Relaxed structures from a DFT study of a stack of monoclinic HfO2(010) between Mo(110) electrodes with 5.6 more O per nm²

They can include metastable forms and reference structures, such as a clean host or a free molecule. Learned potentials proposed many of the starting structures, and made any amorphous part.

A periodic cell (Hf56Mo75O124), relaxed in r2SCAN:
255
Lattice="10.59 0 0 -1.6816 10.0883 0 -0.1836 -0.7258 30.254" pbc="T T T"
Mo 4.975 2.485 0.047
Mo 7.859 5.641 0.006
Mo 7.559 0.492 0.102
Mo 7.63 3.086 0.088
Mo -0.21 3.833 0.122
Mo -0.066 6.457 0.07
Mo 8.115 8.347 0.062
Mo 0.193 9.111 0.112
Mo 6.173 1.386 2.146
Mo 3.748 3.437 2.135
Mo 3.99 6.122 2.122
Mo 4.222 8.788 2.114
Mo 6.984 9.494 2.149
Mo 0.768 0.043 2.159
Mo 3.477 0.721 2.166
Mo 8.956 2.092 2.238
Mo 1.02 2.715 2.172
Mo 6.444 4.107 2.241
Mo 9.13 4.776 2.242
Mo 1.292 5.447 2.218
Mo 6.659 6.784 2.21
Mo -1.183 7.42 2.221
Mo 1.523 8.101 2.205
Mo 7.412 0.41 4.382
Mo 10.11 1.071 4.396
Mo 2.25 1.751 4.38
Mo 4.945 2.42 4.369
Mo 7.662 3.1 4.385
Mo -0.202 3.769 4.429
Mo 2.512 4.46 4.383
Mo 5.19 5.108 4.401
Mo 7.924 5.781 4.43
Mo 0.047 6.447 4.435
Mo 2.772 7.142 4.4
Mo 5.476 7.799 4.387
Mo 8.193 8.476 4.426
Mo 0.302 9.136 4.415
Mo 3.024 9.812 4.364
Mo 6.204 1.388 6.515
Mo 1.063 2.771 6.542
Mo 0.773 0.039 6.648
Mo 3.499 0.751 6.587
Mo 8.918 2.067 6.607
Mo 3.729 3.444 6.641
Mo 6.405 4.094 6.563
Mo 9.169 4.777 6.626
Mo 6.676 6.781 6.619
Mo 1.525 8.14 6.624
Mo 4.248 8.818 6.609
Mo 6.958 9.45 6.622
Mo 1.273 5.466 6.663
Mo 3.968 6.135 6.658
Mo -1.198 7.431 6.684
Mo 3.062 9.846 8.643
Mo 10.205 1.298 8.675
Mo 5.028 2.373 8.719
Mo 7.584 2.95 8.692
Mo 7.863 5.634 8.736
Mo 0.257 9.196 8.733
Mo 7.404 0.394 8.835
Mo 2.247 1.734 8.788
Mo 2.415 4.312 8.822
Mo 5.279 5.109 8.836
Mo 5.456 7.781 8.848
Mo -0.199 3.906 8.861
Mo 0.078 6.547 8.943
Mo 2.702 7.239 8.885
Mo 8.004 8.438 8.907
O 9.325 0.094 9.984
O 3.554 5.455 10.063
O 9.423 5.419 10.21
O -0.925 8.137 10.228
O -0.248 2.533 10.543
O 2.392 2.908 10.544
O 4.069 7.913 10.537
O 2.134 0.258 10.624
O 6.526 5.27 10.609
O 6.807 7.863 10.584
O 5.001 2.786 10.693
O 7.757 2.944 10.688
O 1.371 7.112 10.652
O 7.016 0.366 10.936
Hf 8.799 1.416 11.539
Hf 3.648 1.479 11.508
Hf 8.053 6.428 11.531
Hf 2.926 6.447 11.745
Hf 0.299 8.678 11.897
Hf 0.968 3.432 11.97
Hf 6.332 3.633 11.988
Hf 5.473 8.741 11.982
O 2.076 9.712 12.485
O 2.615 4.683 12.633
O 8.879 -0.305 12.692
O 7.969 4.802 12.744
O -1.174 7.358 12.88
O -0.409 2.243 13.056
O 2.255 2.193 13.052
O 4.891 2.291 13.12
O 6.764 7.304 13.12
O 4.124 7.384 13.096
O 7.55 2.293 13.155
O 1.494 7.354 13.173
O 0.07 4.749 13.316
O 5.301 4.821 13.352
O -0.644 9.757 13.4
O 6.297 -0.306 13.567
Hf 3.676 3.693 14.124
Hf 8.976 3.69 14.12
Hf 8.173 8.705 14.077
Hf 2.868 8.774 14.167
Hf 0.16 6.438 14.535
Hf 0.977 1.362 14.579
Hf 6.269 1.437 14.6
Hf 5.469 6.472 14.58
O 9.854 0.337 15.229
O 4.493 0.405 15.233
O 3.71 5.421 15.231
O 9.033 5.406 15.236
O 2.399 2.794 15.578
O 7.712 2.82 15.632
O -1.04 7.835 15.636
O 1.593 7.864 15.647
O 6.895 7.863 15.614
O -0.234 2.802 15.674
O 5.041 2.846 15.715
O 4.237 7.856 15.704
O 1.077 5.398 16.01
O 6.375 5.4 16.04
O 1.884 0.365 16.088
O 7.175 0.393 16.115
Hf 3.624 1.441 16.746
Hf 8.938 1.417 16.717
Hf 2.808 6.47 16.723
Hf 8.107 6.469 16.709
Hf 1.048 3.677 17.142
Hf 6.355 3.678 17.167
Hf 0.225 8.703 17.15
Hf 5.523 8.726 17.164
O 3.646 -0.315 17.823
O 8.951 -0.318 17.818
O 2.795 4.72 17.806
O 8.095 4.735 17.817
O -0.369 2.288 18.193
O 4.924 2.286 18.216
O -1.204 7.339 18.177
O 4.085 7.334 18.209
O 2.269 2.296 18.27
O 7.576 2.291 18.281
O 1.442 7.324 18.284
O 6.739 7.328 18.274
O 0.153 4.732 18.638
O 1.011 -0.327 18.67
O 6.301 -0.33 18.681
O 5.444 4.735 18.656
Hf 3.704 3.694 19.316
Hf 9 3.684 19.305
Hf 2.864 8.726 19.315
Hf 8.167 8.724 19.309
Hf 0.994 1.412 19.745
Hf 5.446 6.476 19.747
Hf 6.295 1.419 19.753
Hf 0.159 6.459 19.753
O 4.55 0.369 20.422
O 9.844 0.374 20.407
O 3.7 5.427 20.407
O 8.998 5.428 20.395
O 2.428 2.805 20.791
O 7.72 2.818 20.781
O 1.583 7.864 20.794
O 6.874 7.871 20.784
O -0.223 2.815 20.859
O 5.07 2.814 20.866
O -1.062 7.855 20.866
O 4.228 7.852 20.894
O 1.066 5.413 21.242
O 6.352 5.428 21.238
O 1.901 0.378 21.26
O 7.201 0.378 21.255
Hf 3.645 1.418 21.906
Hf 8.943 1.434 21.901
Hf 2.799 6.477 21.92
Hf 8.091 6.482 21.894
Hf 1.069 3.66 22.333
Hf 6.355 3.688 22.321
Hf 0.227 8.72 22.341
Hf 5.507 8.728 22.351
O 3.64 -0.304 23.042
O 8.939 -0.298 23.02
O 2.806 4.729 22.996
O 8.098 4.74 22.967
O -0.35 2.275 23.377
O 4.925 2.287 23.373
O 7.577 2.296 23.421
O 1.434 7.333 23.432
O 4.07 7.347 23.432
O 6.724 7.336 23.437
O -1.211 7.352 23.383
O 2.287 2.287 23.48
O 6.264 -0.304 23.827
O 0.163 4.729 23.808
O 5.447 4.729 23.828
O 1.031 -0.312 23.862
Hf 3.701 3.681 24.482
Hf 9.004 3.698 24.454
Hf 2.873 8.765 24.534
Hf 8.187 8.754 24.474
Hf 6.273 1.45 24.91
Hf 0.167 6.44 24.907
Hf 5.457 6.452 24.935
Hf 1.033 1.4 24.991
O 3.732 5.365 25.633
O 9.009 5.428 25.57
O 9.955 0.32 25.692
O 4.611 0.365 25.735
O 7.683 2.875 25.89
O 1.601 7.805 25.921
O 6.933 7.871 25.912
O -0.265 2.815 25.986
O 5.08 2.827 26.011
O 2.381 2.879 25.996
O -1.019 7.855 26.087
O 4.255 7.777 26.184
O 7.298 0.34 26.264
O 1.032 5.411 26.435
O 6.401 5.478 26.418
O 2.09 0.365 26.477
Hf 8.881 1.519 27.038
Hf 2.787 6.368 27.124
Hf 8.161 6.505 27.123
Hf 3.684 1.67 27.153
Hf 0.303 8.654 27.432
Hf 5.686 8.761 27.374
Hf 6.419 3.743 27.514
Hf 0.875 3.616 27.582
O 8.083 4.834 28.228
O 7.391 2.187 28.322
O 8.705 -0.091 28.39
O 1.973 7.802 28.448
O -0.459 2.235 28.492
O 2.167 2.347 28.518
O 4.724 3.061 28.503
O 2.144 4.944 28.538
O 6.804 7.385 28.487
O -0.886 7.207 28.649
O 3.943 0.481 28.839
O 4.215 6.067 28.83
O 1.101 -0.273 28.928
O 4.496 8.793 29.032
Mo 9.923 0.381 30.074
Mo 2.12 1.007 30.207
Mo 2.181 3.665 30.235
Mo 5.015 4.462 30.169
Mo 2.482 6.345 30.168
Mo 5.39 7.071 30.176
Mo 2.664 8.998 30.189
